Relaxed structures from a DFT study of a single Co adatom on Ta(110) with In in a quarter of its top layer

They can include metastable forms and reference structures, such as a clean host or a free molecule. Learned potentials proposed many of the starting structures, and made any amorphous part.

A clean slab (In4Ta60), relaxed in r2SCAN+rVV10 with the first 32 atoms held:
64
Lattice="11.4114 0 0 -3.8038 10.7588 0 0 0 22.5" pbc="T T F"
Ta 0 0 2
Ta 2.853 0 2
Ta 5.706 0 2
Ta 8.559 0 2
Ta -0.951 2.69 2
Ta 1.902 2.69 2
Ta 4.755 2.69 2
Ta 7.608 2.69 2
Ta -1.902 5.38 2
Ta 0.951 5.379 2
Ta 3.804 5.38 2
Ta 6.657 5.379 2
Ta -2.853 8.069 2
Ta 0 8.069 2
Ta 2.853 8.069 2
Ta 5.706 8.069 2
Ta 0.951 1.345 4.329
Ta 3.804 1.345 4.329
Ta 6.657 1.345 4.329
Ta 9.51 1.345 4.329
Ta 0 4.035 4.329
Ta 2.853 4.035 4.329
Ta 5.706 4.035 4.329
Ta 8.559 4.035 4.329
Ta -0.951 6.724 4.329
Ta 1.902 6.724 4.329
Ta 4.755 6.724 4.329
Ta 7.608 6.724 4.329
Ta -1.902 9.414 4.329
Ta 0.951 9.414 4.329
Ta 3.804 9.414 4.329
Ta 6.657 9.414 4.329
Ta 4.736 2.703 6.604
Ta 10.442 2.703 6.604
Ta 0.969 5.366 6.604
Ta 6.675 5.366 6.604
Ta 2.834 8.082 6.604
Ta 8.54 8.082 6.604
Ta -0.933 10.746 6.604
Ta 4.773 10.746 6.604
Ta 1.917 2.711 6.666
Ta 7.623 2.711 6.666
Ta 3.789 5.358 6.666
Ta 9.494 5.358 6.666
Ta 0.015 8.091 6.666
Ta 5.721 8.091 6.666
Ta 1.887 10.738 6.666
Ta 7.593 10.738 6.666
Ta 3.804 1.345 8.772
Ta 9.51 1.345 8.772
Ta 0 4.035 8.772
Ta 5.706 4.035 8.772
Ta 1.902 6.724 8.772
Ta 7.608 6.724 8.772
Ta -1.902 9.414 8.772
Ta 3.804 9.414 8.772
Ta 2.853 4.035 8.979
Ta 8.559 4.035 8.979
Ta 0.951 9.414 8.979
Ta 6.657 9.414 8.979
In 0.951 1.345 9.349
In 6.657 1.345 9.349
In -0.951 6.724 9.349
In 4.755 6.724 9.349

A clean slab (In4Ta60), relaxed in PBEsol with the first 32 atoms held:
64
Lattice="11.3674 0 0 -3.7891 10.7173 0 0 0 22.4132" pbc="T T F"
Ta 0 0 1.992
Ta 2.842 0 1.992
Ta 5.684 0 1.992
Ta 8.526 0 1.992
Ta -0.947 2.679 1.992
Ta 1.895 2.679 1.992
Ta 4.736 2.679 1.992
Ta 7.578 2.679 1.992
Ta -1.895 5.359 1.992
Ta 0.947 5.359 1.992
Ta 3.789 5.359 1.992
Ta 6.631 5.359 1.992
Ta -2.842 8.038 1.992
Ta 0 8.038 1.992
Ta 2.842 8.038 1.992
Ta 5.684 8.038 1.992
Ta 0.947 1.34 4.313
Ta 3.789 1.34 4.313
Ta 6.631 1.34 4.313
Ta 9.473 1.34 4.313
Ta 0 4.019 4.313
Ta 2.842 4.019 4.313
Ta 5.684 4.019 4.313
Ta 8.525 4.019 4.313
Ta -0.947 6.698 4.313
Ta 1.895 6.698 4.313
Ta 4.736 6.698 4.313
Ta 7.578 6.698 4.313
Ta -1.895 9.378 4.313
Ta 0.947 9.378 4.313
Ta 3.789 9.378 4.313
Ta 6.631 9.378 4.313
Ta 1.909 2.7 6.633
Ta 4.722 2.69 6.581
Ta 7.593 2.7 6.633
Ta 10.405 2.69 6.581
Ta 0.962 5.348 6.581
Ta 3.774 5.338 6.633
Ta 6.646 5.348 6.581
Ta 9.458 5.338 6.633
Ta 2.827 8.048 6.581
Ta 8.511 8.048 6.581
Ta 0.015 8.059 6.633
Ta 5.699 8.059 6.633
Ta -0.933 10.707 6.581
Ta 1.88 10.696 6.633
Ta 4.751 10.707 6.581
Ta 7.563 10.696 6.633
Ta 3.789 1.34 8.736
Ta 9.473 1.34 8.736
Ta 0 4.019 8.736
Ta 5.684 4.019 8.736
Ta 1.895 6.698 8.736
Ta 7.578 6.698 8.736
Ta -1.895 9.378 8.736
Ta 3.789 9.378 8.736
Ta 2.842 4.019 8.92
Ta 8.525 4.019 8.92
Ta 0.947 9.378 8.92
Ta 6.631 9.378 8.92
In 0.947 1.34 9.318
In 6.631 1.34 9.318
In -0.947 6.698 9.318
In 4.736 6.698 9.318

A clean slab (In4Ta60), relaxed in RPBE with the first 32 atoms held:
64
Lattice="11.5673 0 0 -3.8558 10.9058 0 0 0 22.8073" pbc="T T F"
Ta 0 0 2.027
Ta 2.892 0 2.027
Ta 5.784 0 2.027
Ta 8.675 0 2.027
Ta -0.964 2.727 2.027
Ta 1.928 2.727 2.027
Ta 4.82 2.727 2.027
Ta 7.712 2.727 2.027
Ta -1.928 5.453 2.027
Ta 0.964 5.453 2.027
Ta 3.856 5.453 2.027
Ta 6.748 5.453 2.027
Ta -2.892 8.179 2.027
Ta 0 8.179 2.027
Ta 2.892 8.179 2.027
Ta 5.784 8.179 2.027
Ta 0.964 1.363 4.388
Ta 3.856 1.363 4.388
Ta 6.748 1.363 4.388
Ta 9.639 1.363 4.388
Ta 0 4.09 4.388
Ta 2.892 4.09 4.388
Ta 5.784 4.09 4.388
Ta 8.675 4.09 4.388
Ta -0.964 6.816 4.388
Ta 1.928 6.816 4.388
Ta 4.82 6.816 4.388
Ta 7.712 6.816 4.388
Ta -1.928 9.543 4.388
Ta 0.964 9.543 4.388
Ta 3.856 9.543 4.388
Ta 6.748 9.543 4.388
Ta 4.799 2.741 6.693
Ta 10.583 2.741 6.693
Ta 0.985 5.438 6.693
Ta 6.769 5.438 6.693
Ta 2.871 8.194 6.693
Ta 8.655 8.194 6.693
Ta -0.943 10.891 6.693
Ta 4.841 10.891 6.693
Ta 1.94 2.744 6.762
Ta 7.724 2.744 6.762
Ta 3.843 5.436 6.762
Ta 9.627 5.436 6.762
Ta 0.012 8.197 6.762
Ta 5.796 8.197 6.762
Ta 1.916 10.888 6.762
Ta 7.699 10.888 6.762
Ta 3.856 1.363 8.883
Ta 9.639 1.363 8.883
Ta 0 4.09 8.883
Ta 5.784 4.09 8.883
Ta 1.928 6.816 8.883
Ta 7.712 6.816 8.883
Ta -1.928 9.543 8.883
Ta 3.856 9.543 8.883
Ta 2.892 4.09 9.084
Ta 8.675 4.09 9.084
Ta 0.964 9.543 9.084
Ta 6.748 9.543 9.084
In 0.964 1.363 9.56
In 6.748 1.363 9.56
In -0.964 6.816 9.56
In 4.82 6.816 9.56
